Relaxed structures: amorphous SiO2/HfO2 with an oxide layer of 75% V and 25% Al

Each slab has the added oxide between SiO2 below and HfO2 above. Learned potentials melted, quenched and relaxed it. DFT then relaxed only its middle, for up to 12 steps.

A slab (Al2Hf24O114Si24V6), relaxed in r2SCAN:
170
Lattice="10.5 0 0 0 10.5 0 0 0 30" pbc="T T F"
O 0.84 8.941 5.382
O 9.098 7.178 5.624
O 3.725 9.862 5.645
O 5.346 7.885 5.701
O 6.382 10.398 5.836
O 1.665 0.791 5.949
O 8.989 4.465 5.887
O 8.192 1.866 6.042
O 2.261 3.598 6.113
O 4.191 5.452 6.077
O 6.791 5.821 6.102
Si 2.143 9.735 6.086
Si 9.937 8.491 6.161
Si 5.168 9.394 6.269
O 8.937 9.77 6.251
Si 8.383 5.905 6.371
Si 7.77 0.373 6.55
Si 5.375 6.476 6.5
Si 1.586 2.216 6.711
Si 9.028 3.075 6.738
O 0.037 2.566 6.917
Si 2.922 4.879 6.905
O 1.899 6.135 7.144
O 2.336 8.826 7.447
O 10.449 7.977 7.616
Si 1.474 7.513 7.924
O 5.347 9.317 7.897
O 8.534 5.994 7.996
O 7.542 0.557 8.145
O 2.355 1.893 8.097
O 5.153 6.781 8.097
O 8.458 3.424 8.236
O 3.437 4.273 8.336
Si 5.214 8.133 9.012
Si 8.52 4.809 9.107
Si 2.932 2.97 9.151
O 1.568 7.275 9.525
Si 7.486 0.367 9.73
O 6.693 8.335 9.803
O 9.845 4.835 10.021
O 7.241 5.058 10.05
O 4.021 2.231 10.106
O 1.658 3.265 10.129
O 4.056 8.248 10.062
O 8.951 10.433 10.213
O 6.412 9.713 10.283
O 6.98 1.688 10.507
Si 1.233 7.663 11.068
O 0.396 9.044 11.09
O 0.298 1.26 11.433
Si 10.026 10.345 11.39
O 3.401 10.418 11.37
Si 3.809 8.869 11.54
Si 3.797 1.476 11.554
Si 1.189 2.622 11.555
Si 10.085 5.093 11.608
Si 7.125 5.134 11.667
O 0.438 6.45 11.776
Si 6.586 2.185 12.02
O 2.534 7.974 11.99
O 6.387 3.782 12.102
O 6.246 6.393 12.116
O 2.563 2.214 12.313
O 0.331 3.803 12.258
O 8.625 5.254 12.294
O 5.151 1.548 12.407
O 5.072 8.703 12.518
O 9.279 10.094 12.859
O 7.716 1.757 13.036
Si 6.028 7.579 13.188
O 7.511 8.171 13.563
Si 8.819 8.97 14.03
Al 8.813 1.154 14.152
O 0.086 1.432 14.422
O 10.148 8.149 14.441
O 5.216 7.021 14.452
O 8.453 10.145 15.131
O 2.404 7.267 15.209
O 8.607 2.384 15.618
V 0.994 8.079 15.668
V 4.206 6.758 15.904
V 10.335 1.964 16.026
O 4.387 9.993 16.049
O 3.904 5.239 16.077
O 1.608 9.66 16.104
O 7.919 5.452 16.214
O 0.763 3.152 16.527
O 8.111 8.132 16.686
O 5.745 7.054 17.034
V 3.2 9.515 16.983
Al 8.339 9.908 17.03
O 0.393 7.519 17.121
O 9.942 0.601 17.19
V 7.538 6.597 17.244
O 7.086 0.63 17.348
Hf 7.427 2.56 17.318
O 5.894 3.726 17.352
O 3.523 7.834 17.428
O 8.799 6.327 18.643
O 3.431 10.148 18.624
O 8.98 2.797 18.701
O 8.907 9.408 18.786
O 3.947 2.346 19.003
O 3.88 5.689 18.983
O 6.463 5.866 18.98
Hf 5.066 7.415 19.009
O 0.842 5.636 19.115
O 6.031 9.284 19.114
O 0.957 9.4 19.093
Hf 10.345 0.619 19.249
O 0.953 2.409 19.191
Hf 5.123 4.059 19.191
Hf 10.323 7.646 19.202
O 6.479 2.277 19.256
Hf 5.137 0.664 19.395
V 0.039 4.065 19.451
O 3.583 7.752 20.392
Hf 2.563 2.367 20.539
Hf 2.495 5.813 20.487
Hf 7.793 5.973 20.523
Hf 7.613 9.347 20.478
Hf 2.446 9.434 20.515
O 8.883 0.729 20.593
Hf 7.91 2.554 20.593
O 9.069 4.292 20.663
O 3.641 4.088 20.822
O 8.943 7.712 20.751
O 3.718 0.575 20.87
O 6.461 4.177 20.931
O 1.129 7.559 20.897
O 6.38 7.557 20.927
O 6.391 0.521 21.019
O 1.143 0.613 20.968
O 1.164 4.076 21.01
O 2.298 2.361 22.641
O 7.546 2.372 22.633
O 2.3 5.867 22.639
O 7.55 5.858 22.632
O 2.296 9.363 22.64
O 7.544 9.36 22.632
O 5.02 2.365 22.827
O 10.272 2.365 22.827
O 5.023 5.864 22.825
O 10.275 5.866 22.832
O 5.019 9.365 22.828
O 10.27 9.365 22.826
Hf 0.889 0.615 23.123
Hf 6.136 0.615 23.115
Hf 0.892 4.115 23.123
Hf 6.143 4.115 23.118
Hf 0.891 7.616 23.125
Hf 6.139 7.615 23.115
Hf 3.558 2.363 24.223
Hf 8.805 2.364 24.216
Hf 3.56 5.863 24.221
Hf 8.804 5.862 24.218
Hf 3.554 9.363 24.224
Hf 8.803 9.363 24.216
O 2.263 0.613 24.595
O 4.706 0.615 24.647
O 7.513 0.616 24.581
O 9.953 0.614 24.645
O 2.269 4.116 24.593
O 4.71 4.114 24.645
O 7.516 4.117 24.593
O 9.957 4.113 24.647
O 2.266 7.616 24.596
O 4.708 7.613 24.644
O 7.514 7.612 24.584
O 9.955 7.616 24.648

A slab (Al2Hf24O114Si24V6), relaxed in r2SCAN:
170
Lattice="10.5 0 0 0 10.5 0 0 0 30" pbc="T T F"
O 9.739 0.756 5.374
O 1.187 9.284 5.504
O 9.006 8.667 5.702
O 8.738 3.546 5.801
O 8.251 6.157 5.785
Si 10.173 9.781 5.96
O 3.973 8.956 6.103
O 6.047 0.08 6.219
O 2.245 6.961 6.161
Si 9.345 2.083 6.285
O 5.645 2.652 6.31
O 3.972 4.904 6.31
O 6.487 8.022 6.372
Si 2.411 8.58 6.375
Si 8.047 7.609 6.499
Si 8.325 4.835 6.722
O 3.032 2.526 6.828
Si 5.438 9.182 6.778
Si 4.377 3.445 6.942
Si 6.451 1.424 7.022
O 0.265 2.458 6.951
O 8.058 1.578 7.145
Si 2.793 5.747 7.089
Si 1.647 2.975 7.583
O 1.712 4.614 7.561
O 6.914 4.845 7.569
O 10.213 9.863 7.581
O 9.506 5.06 7.835
O 2.159 9.079 7.911
O 8.411 7.379 8.108
O 3.34 6.514 8.401
O 5.422 9.258 8.421
O 4.755 3.789 8.502
O 0.404 7.352 8.504
Si 0.667 8.96 8.525
O 5.941 1.275 8.555
Si 9.608 6.411 8.733
O 1.731 2.239 9.012
Si 6.05 4.673 8.95
Si 5.927 10.41 9.463
O 5.442 5.981 9.749
Si 3.87 6.47 9.913
O 7.046 3.884 9.964
O 0.535 9.553 9.969
O 7.422 10.018 10.02
O 9.575 6.019 10.279
Si 1.536 2.525 10.578
O 0.684 3.904 10.722
O 3.492 7.819 10.739
O 4.998 0.139 10.786
O 3.015 5.364 10.752
O 8.137 1.711 11.139
O 3.072 2.692 11.168
O 0.835 1.299 11.341
Si 7.69 3.245 11.305
Si 8.004 0.115 11.434
Si 10.16 4.986 11.391
Si 0.524 10.214 11.414
O 8.909 4.116 11.885
O 9.469 10.068 11.916
V 3.245 4.204 12.034
Si 2.985 8.378 12.21
O 1.74 9.455 12.179
Si 5.228 10.383 12.406
O 6.604 3.296 12.475
O 6.864 10.246 12.544
O 0.219 5.897 12.59
O 4.343 9.056 12.794
O 2.01 4.11 13.031
O 4.611 4.776 12.97
O 2.438 7.188 13.173
O 4.729 1.008 13.422
Si 6.012 4.253 13.608
Si 1.063 6.563 13.822
O 6.896 5.547 14.044
O 0.163 7.656 14.567
O 7.813 8.175 14.714
Al 4.614 1.934 14.849
O 5.696 3.305 14.842
O 3.051 2.699 14.947
O 1.454 5.447 14.964
V 7.183 6.755 15.31
O 0.411 2.781 15.417
V 1.853 3.792 15.477
Al 9.419 7.976 15.699
O 7.92 2.361 15.79
O 8.533 6.391 16.211
O 5.723 7.107 16.274
O 5.313 1.491 16.452
V 9.528 2.542 16.521
O 3.022 7.121 16.584
V 6.512 2.671 16.818
O 2.283 4.053 17.046
O 9.534 9.018 17.025
O 6.038 4.266 17.093
O 9.386 3.981 17.337
V 4.365 7.019 17.386
O 9.652 1.297 17.557
O 7.048 2.507 18.532
O 4.275 5.691 18.563
O 4.258 8.258 18.705
O 7.181 7.96 18.801
Hf 9.774 9.763 18.814
O 1.046 0.403 18.852
O 0.819 5.669 18.893
O 1.002 8.432 18.93
O 7.794 0.033 18.995
O 4.334 0.251 18.951
O 4.225 3.179 19.038
O 0.823 3.146 19.071
O 7.806 5.237 19.129
Hf 2.468 4.332 19.182
Hf 5.989 4.347 19.215
Hf 9.711 4.504 19.306
Hf 6.084 9.605 19.308
Hf 2.579 9.741 19.342
Hf 7.8 1.6 20.41
Hf 7.76 6.943 20.373
Hf 0.776 7.084 20.377
Hf 0.82 1.72 20.458
Hf 4.33 1.741 20.462
Hf 4.266 6.993 20.514
O 9.612 0.651 20.558
O 5.891 5.845 20.637
O 2.617 5.863 20.593
O 9.455 8.419 20.578
O 9.595 5.947 20.735
O 2.583 0.619 20.81
O 6.064 0.587 20.771
O 9.357 3.15 20.796
O 6.105 3.123 20.869
O 2.537 3.153 20.917
O 2.639 8.419 20.903
O 5.909 8.42 20.936
O 0.754 2.019 22.548
O 0.768 7.27 22.546
O 4.288 7.271 22.544
O 7.778 7.268 22.549
O 4.279 2.02 22.551
O 7.766 2.017 22.554
O 0.771 4.545 22.746
O 4.276 4.546 22.747
O 0.769 9.797 22.739
O 4.274 9.799 22.737
O 7.772 9.799 22.746
O 7.772 4.548 22.752
Hf 2.521 3.439 23.031
Hf 6.024 3.433 23.04
Hf 9.518 3.433 23.037
Hf 2.523 8.688 23.024
Hf 6.025 8.684 23.028
Hf 9.52 8.683 23.03
Hf 0.765 0.771 24.131
Hf 4.271 0.769 24.132
Hf 7.768 0.77 24.139
Hf 0.774 6.022 24.132
Hf 4.279 6.024 24.132
Hf 7.777 6.024 24.139
O 2.513 2.069 24.498
O 6.018 2.067 24.517
O 9.512 2.067 24.515
O 2.529 7.322 24.495
O 6.029 7.321 24.507
O 9.525 7.32 24.509
O 2.519 10.129 24.549
O 2.525 4.883 24.555
O 6.024 4.879 24.563
O 9.527 4.877 24.561
O 6.016 10.124 24.555
O 9.521 10.124 24.557

A slab (Al2Hf24O114Si24V6), relaxed in r2SCAN:
170
Lattice="10.5 0 0 0 10.5 0 0 0 29" pbc="T T F"
O 8.508 2.124 5.034
O 8 7.351 5.045
O 0.157 7.94 5.002
O 2.84 7.321 5.084
O 0.565 1.267 5.189
O 5.411 6.386 5.249
O 2.162 9.77 5.198
O 5.884 2.443 5.274
O 3.276 1.653 5.405
O 7.429 4.682 5.402
O 9.048 9.944 5.4
Si 1.643 8.293 5.581
Si 9.534 1 5.667
Si 7.337 3.072 5.708
Si 6.974 6.236 5.721
Si 9.2 8.319 5.651
Si 1.981 0.748 5.814
Si 3.934 6.487 5.943
Si 4.66 1.943 6.223
O 3.195 5.057 6.168
O 4.979 0.571 7.039
O 1.437 8.235 7.178
O 9.583 1.3 7.27
O 7.467 2.858 7.316
O 4.41 3.12 7.313
O 7.012 6.582 7.322
O 9.196 7.953 7.254
O 4.149 7.168 7.385
O 1.915 0.639 7.459
Si 3.121 4.091 7.456
O 1.792 3.168 7.588
O 7.395 0.229 7.886
Si 8.22 1.629 8.074
Si 5.835 0.018 8.292
Si 8.152 7.243 8.282
Si 1.863 1.843 8.551
O 5.441 9 8.614
Si 4.191 8.02 8.743
Si 1.482 8.273 8.753
O 3.229 4.747 8.946
O 2.922 8.962 9.029
O 1.587 6.727 9.221
O 8.73 6.089 9.284
O 7.713 8.404 9.331
O 0.287 9.008 9.524
O 5.762 0.891 9.643
O 3.13 1.569 9.575
O 0.62 1.894 9.58
O 8.415 2.154 9.552
Si 2.778 5.917 9.961
O 4.145 6.909 9.962
Si 8.565 5.788 10.872
Si 7.659 8.575 10.93
Si 8.332 2.724 11.052
O 7.952 4.317 11.111
Si 6.079 0.792 11.224
Si 3.251 1.139 11.175
Si 0.551 1.69 11.201
Si 0.155 9.124 11.158
O 2.138 5.509 11.393
O 7.295 6.935 11.368
O 6.592 9.695 11.435
O 0.221 0.167 11.549
O 9.117 8.739 11.534
O 3.091 10.09 11.504
O 9.949 6.048 11.638
O 9.78 2.535 11.7
O 4.723 1.424 11.847
O 7.237 1.78 11.767
O 4.88 5.108 11.782
O 2.017 1.997 11.851
O 1.25 8.199 11.866
V 5.448 6.508 12.219
Si 0.863 5.616 12.433
O 4.222 7.635 12.484
Al 2.78 8.781 12.581
O 0.517 4.193 13.087
O 6.219 6.175 13.785
O 1.129 6.346 13.879
O 8.187 8.279 14.246
O 2.567 8.893 14.287
O 0.253 10.304 14.509
O 7.874 0.482 14.632
O 8.76 3.126 14.773
V 7.481 6.852 14.82
Hf 10.459 4.401 14.981
O 8.705 5.753 15.014
Al 1.672 7.6 14.981
O 0.865 2.728 15.5
Hf 9.318 9.491 15.478
Hf 1.489 0.9 15.644
V 8.196 1.785 15.594
O 0.172 7.999 15.848
O 2.845 6.878 16.235
O 3.33 1.278 16.252
O 6.798 7.316 16.328
O 9.497 0.976 16.499
O 6.767 2.021 16.63
O 0.404 5.44 16.639
O 5.634 5.156 17.33
O 8.958 8.884 17.499
O 1.246 0.38 17.613
Hf 10.157 6.973 17.626
O 3.65 9.009 17.551
V 3.151 7.404 17.782
O 8.783 3.312 17.879
V 6.452 6.42 17.924
O 8.303 6.157 17.993
Hf 3.249 1.716 18.144
O 4.888 2.918 18.086
O 1.498 2.882 18.158
O 1.457 7.843 18.194
Hf 10.183 1.859 18.346
V 6.551 1.86 18.351
O 5.066 7.388 18.442
O 5.459 0.553 18.529
O 7.968 0.926 18.785
O 3.153 5.589 18.835
O 10.399 5.627 19.301
Hf 1.514 4.437 19.432
Hf 4.858 4.441 19.356
Hf 8.581 4.587 19.36
Hf 4.808 9.299 19.398
Hf 8.604 9.537 19.396
Hf 1.446 9.582 19.38
O 3.132 0.265 19.535
O 6.621 5.585 19.611
O 10.279 0.341 19.662
O 6.717 3.035 19.771
O 6.768 8.726 19.825
O 10.158 8.315 19.869
O 3.239 3.214 19.952
O 10.206 3.165 19.961
O 3.146 8.264 19.969
O 1.461 4.287 21.54
O 4.959 4.294 21.537
O 8.46 4.288 21.535
O 1.462 9.536 21.539
O 4.96 9.543 21.535
O 8.457 9.539 21.536
O 1.459 1.758 21.731
O 4.959 1.766 21.729
O 8.46 1.761 21.731
O 1.459 7.008 21.733
O 4.959 7.016 21.736
O 8.46 7.011 21.726
Hf 3.209 2.879 22.021
Hf 6.71 2.879 22.018
Hf 10.211 2.875 22.021
Hf 3.208 8.127 22.023
Hf 6.71 8.13 22.019
Hf 10.21 8.124 22.018
Hf 1.459 0.289 23.123
Hf 4.959 0.293 23.119
Hf 8.458 0.29 23.121
Hf 1.459 5.539 23.124
Hf 4.959 5.542 23.124
Hf 8.459 5.541 23.118
O 3.208 1.438 23.547
O 6.708 1.44 23.544
O 3.21 4.246 23.495
O 6.71 4.247 23.492
O 10.209 4.245 23.492
O 6.712 6.689 23.546
O 10.206 6.687 23.547
O 3.21 9.496 23.496
O 6.71 9.497 23.494
O 10.208 9.495 23.489
O 10.209 1.436 23.55
O 3.207 6.688 23.551

A slab (Al2Hf24O114Si24V6), relaxed in r2SCAN:
170
Lattice="10.5 0 0 0 10.5 0 0 0 30" pbc="T T F"
O 2.934 7.616 5.288
O 2.021 5.082 5.442
O 2.283 10.496 5.656
O 10.009 3.853 5.807
O 4.697 5.555 5.846
Si 3.159 6.142 5.972
O 1.854 2.555 6.062
O 7.084 4.106 6.063
Si 1.091 3.98 6.24
Si 2.674 8.983 6.17
O 6.705 0.15 6.421
Si 2.622 1.268 6.64
O 4.266 1.364 6.628
O 9.384 10.019 6.617
Si 8.585 3.684 6.653
Si 6.032 5.204 6.736
O 4.204 9.258 6.747
Si 5.177 0.056 7.027
O 8.49 2.088 6.997
O 6.965 6.523 6.99
O 1.292 8.655 7.002
Si 8.154 0.487 7.148
O 9.471 7.399 7.22
Si 10.236 8.835 7.413
O 2.877 6.383 7.559
O 1.141 4.42 7.806
O 8.774 4.814 7.834
Si 8.352 6.4 7.852
O 2.164 1.002 8.2
O 5.543 4.683 8.21
Si 2.068 5.465 8.623
O 5.476 10.496 8.59
O 8.065 0.122 8.726
O 10.206 9.215 8.993
O 8.079 6.929 9.361
O 3.214 4.795 9.504
O 0.982 6.181 9.559
Si 4.807 4.811 9.688
Si 2.504 1.143 9.766
Si 9.184 10.195 9.815
O 4.03 1.586 9.865
Si 5.367 0.695 10.023
O 1.576 2.304 10.343
O 9.763 1.117 10.398
O 6.616 1.672 10.415
O 10.168 4.004 10.594
O 5.353 6.03 10.638
O 5.008 3.591 10.708
O 2.404 10.288 10.705
Si 8.448 7.488 10.843
Si 0.091 2.451 10.926
Si 0.299 5.512 10.879
O 8.596 9.123 10.903
O 4.997 10.101 11.203
Si 6.317 2.972 11.394
O 9.736 6.647 11.35
O 7.228 4.345 11.545
Si 6.383 5.74 11.894
O 7.306 7.063 11.908
Si 3.52 10.117 11.895
O 1.422 5.48 12.014
O 0.148 2.331 12.537
O 6.124 2.33 12.829
O 3.229 8.783 12.839
O 3.388 0.86 12.905
O 5.734 5.569 13.395
O 8.547 0.831 13.63
Al 1.209 5.982 13.614
V 9.69 1.978 13.96
O 2.952 6.387 14.048
O 10.458 4.928 14.167
V 2.764 8.009 14.342
O 8.542 3.206 14.382
O 0.91 7.659 14.392
Si 3.406 1.163 14.496
Hf 6.773 1.767 14.577
O 2.783 2.706 14.662
Si 6.127 5.234 14.953
O 7.745 5.542 15.048
O 4.89 1.19 15.098
O 2.415 0.066 15.22
O 0.161 1.611 15.292
O 7.074 10.219 15.297
O 5.933 3.678 15.363
V 9.283 4.847 15.405
O 8.415 7.849 15.712
O 3.815 8.235 15.65
Al 10.323 7.925 15.893
O 9.82 9.753 15.93
O 5.383 6.242 16.018
V 2.554 3.396 16.251
V 8.094 9.369 16.279
O 1.619 4.771 16.436
O 10.079 6.186 16.37
O 7.491 1.958 16.526
O 9.593 3.718 16.647
Hf 1.03 0.229 16.692
Si 4.834 7.54 16.839
O 3.974 3.828 16.989
O 1.139 8.55 16.966
O 2.033 2.064 17.216
O 5.928 8.677 17.168
Hf 5.714 2.926 17.519
O 7.101 4.275 17.785
V 8.619 2.328 17.891
O 4.855 1.088 18.042
O 9.883 1.163 18.062
Hf 0.301 5.038 18.093
O 3.833 7.373 18.127
O 8.128 9.684 18.087
O 2.258 10.426 18.442
Hf 6.139 10.164 18.588
Hf 2.053 8.388 18.811
O 7.336 1.882 18.884
O 9.268 6.297 18.886
O 9.32 3.656 18.986
O 1.222 6.472 19.138
Hf 3.01 1.83 19.172
O 1.424 3.659 19.203
O 6.186 6.555 19.169
O 4.693 3.286 19.404
Hf 7.618 5.268 19.351
O 0.281 8.844 19.759
O 4.984 9.216 19.881
Hf 9.108 9.965 20.073
Hf 4.788 7.169 20.37
O 7.1 10.393 20.41
O 1.647 1.611 20.642
Hf 0.031 2.973 20.56
Hf 10.171 6.978 20.603
O 2.82 7.92 20.686
O 8.535 8.173 20.744
O 4.126 1.278 20.85
O 9.312 1.398 20.878
O 7.074 4.17 20.918
O 9.698 4.929 21.061
Hf 5.261 3.355 21.397
O 4.24 5.427 21.482
Hf 5.375 10.337 21.678
O 6.822 6.652 21.98
O 6.251 1.797 22.172
O 4.857 8.135 22.243
O 1.33 9.944 22.242
O 0.966 3.299 22.367
O 1.184 6.559 22.381
O 9.341 9.918 22.365
Hf 2.542 1.307 22.504
Hf 8.181 4.987 22.621
O 9.227 6.777 22.619
Hf 8.148 1.164 22.656
O 3.59 3.126 22.656
Hf 2.484 4.92 22.681
Hf 2.773 8.344 22.69
O 8.836 3.083 22.86
O 3.769 10.268 22.928
Hf 7.843 8.287 23.026
O 6.84 10.08 23.024
O 6.271 4.5 23.401
Hf 5.398 6.364 23.48
O 3.403 6.51 23.742
Hf 0.149 10.017 23.954
Hf 10.473 3.132 24.061
Hf 0.087 6.67 24.08
O 1.361 1.349 24.166
O 9.357 1.167 24.348
O 1.442 8.395 24.32
O 1.353 4.774 24.39
O 9.377 4.958 24.401
O 6.673 7.49 24.431
O 9.415 8.427 24.505

A slab (Al2Hf24O114Si24V6), relaxed in r2SCAN:
170
Lattice="10.5 0 0 0 10.5 0 0 0 30" pbc="T T F"
O 0.076 7.246 5.441
O 2.615 6.814 5.617
O 3.907 4.44 6.022
O 7.717 6.801 5.971
O 5.443 2.107 6.108
O 1.752 9.341 6.083
O 6.523 4.466 6.159
Si 1.427 7.761 6.193
O 3.986 0.092 6.268
O 5.176 6.732 6.26
Si 3.738 6.014 6.45
Si 9.23 7.217 6.371
O 6.92 10.473 6.454
Si 5.208 3.607 6.585
O 9.103 8.836 6.556
Si 6.545 5.991 6.727
Si 5.449 0.635 6.788
Si 2.524 10.424 7.015
O 1.488 1.186 7.241
Si 8.323 10.082 7.224
O 9.348 0.839 7.426
O 9.539 5.99 7.415
O 10.342 3.313 7.455
O 1.266 7.563 7.81
Si 0.108 1.765 7.936
O 3.376 6.123 8.035
O 5.057 3.62 8.201
Si 10.142 4.735 8.235
O 5.37 0.556 8.407
O 6.45 5.825 8.377
O 2.964 9.984 8.534
O 7.96 9.428 8.651
O 1.083 5.178 8.846
Si 2.001 6.512 8.806
Si 5.653 4.68 9.265
Si 4.172 0.146 9.413
O 0.254 1.723 9.517
O 9.041 4.816 9.46
O 6.63 3.734 10.14
O 2.514 7.242 10.151
O 9.143 7.5 10.183
Si 8.547 9.056 10.173
O 3.796 1.372 10.401
O 8.196 1.709 10.378
O 4.746 5.385 10.374
O 4.357 9.36 10.399
Si 8.72 5.956 10.62
Si 9.734 1.318 10.7
O 9.679 10.167 10.659
O 7.161 6.174 11.12
Si 3.48 8.171 11.089
Si 7.172 2.663 11.185
O 7.395 9.083 11.341
Si 5.601 6.1 11.575
O 5.992 1.739 11.758
O 9.599 5.257 11.808
O 4.711 7.409 11.838
Si 4.388 1.634 11.89
O 10.205 2.361 11.881
O 2.441 8.655 12.226
O 3.885 3.098 12.421
O 7.94 3.375 12.43
Si 9.533 3.759 12.515
O 5.483 5.218 12.928
O 3.939 0.613 13.031
Si 7.323 9.096 12.968
O 6.209 10.166 13.465
O 8.782 9.394 13.556
V 4.393 4.112 13.737
O 6.784 7.711 13.657
Si 2.126 8.444 13.796
O 10.241 4.026 13.924
O 0.763 9.209 14.175
O 2.879 4.561 14.327
O 2.221 6.974 14.393
V 4.75 10.229 14.468
O 3.41 9.171 14.568
Al 1.248 3.928 14.739
O 7.347 5.358 14.84
Si 9.769 8.906 14.762
O 1.499 2.174 14.896
O 5.193 3.393 14.981
O 9.626 7.301 15.053
V 6.463 6.831 15.164
O 4.844 6.375 15.338
O 7.761 2.424 15.355
O 4.213 1.149 15.593
O 5.515 9.543 15.844
V 7.563 3.923 15.898
V 2.491 1.379 16.011
O 9.407 9.667 16.116
O 1.306 4.948 16.191
Hf 2.983 6.403 16.251
Hf 10.29 6.305 16.614
O 6.844 7.563 16.605
O 1.87 10.498 16.63
O 9.04 4.516 16.754
O 1.459 7.568 16.888
Hf 5.105 2.387 17.226
O 2.85 2.565 17.218
O 6.46 3.887 17.23
O 3.873 7.701 17.738
O 6.105 0.816 17.799
Hf 5.689 9.18 17.83
Al 9.267 9.234 17.782
O 3.336 5.194 18.005
O 9.692 7.532 18.084
Hf 2.128 9.003 18.278
O 3.844 10.132 18.41
O 0.293 5.295 18.529
O 7.671 9.594 18.452
O 0.234 9.956 18.535
O 10.472 2.696 18.741
Hf 1.843 3.881 18.724
O 7.54 5.781 18.739
Hf 8.875 4.016 18.785
O 4.587 2.596 19.078
O 7.739 2.567 19.339
O 5.777 7.782 19.491
Hf 7.293 0.73 19.736
Hf 3.812 6.343 19.655
O 1.888 7.547 19.679
Hf 0.388 1.002 19.876
Hf 3.757 1.029 19.947
O 2.09 2.266 19.92
Hf 10.421 6.721 19.935
V 7.052 6.68 20.034
O 2.281 5.007 20.331
O 8.565 7.547 20.33
O 2.049 10.29 20.302
O 5.53 0.023 20.401
O 9.094 0.196 20.422
O 5.51 5.455 20.386
O 9.271 5.001 20.453
O 0.291 1.089 22.023
O 3.782 1.089 22.023
O 7.288 1.084 22.021
O 0.294 6.336 22.004
O 3.777 6.337 22.005
O 7.288 6.331 22.002
O 0.29 3.807 22.216
O 3.789 3.808 22.216
O 7.289 3.802 22.207
O 0.292 9.061 22.206
O 3.788 9.061 22.206
O 7.29 9.057 22.2
Hf 2.039 4.924 22.495
Hf 5.54 4.918 22.49
Hf 9.039 4.918 22.49
Hf 2.04 10.18 22.503
Hf 5.54 10.174 22.498
Hf 9.041 10.174 22.499
Hf 0.289 2.337 23.61
Hf 3.789 2.338 23.61
Hf 7.289 2.335 23.606
Hf 0.291 7.584 23.591
Hf 3.788 7.586 23.591
Hf 7.29 7.583 23.586
O 2.038 1.042 23.986
O 5.54 1.039 23.976
O 9.039 1.037 23.978
O 2.039 3.486 24.029
O 5.543 3.484 24.029
O 9.036 3.482 24.028
O 2.038 6.292 23.969
O 5.538 6.29 23.956
O 9.041 6.287 23.958
O 2.04 8.734 24.022
O 5.542 8.73 24.018
O 9.038 8.727 24.016
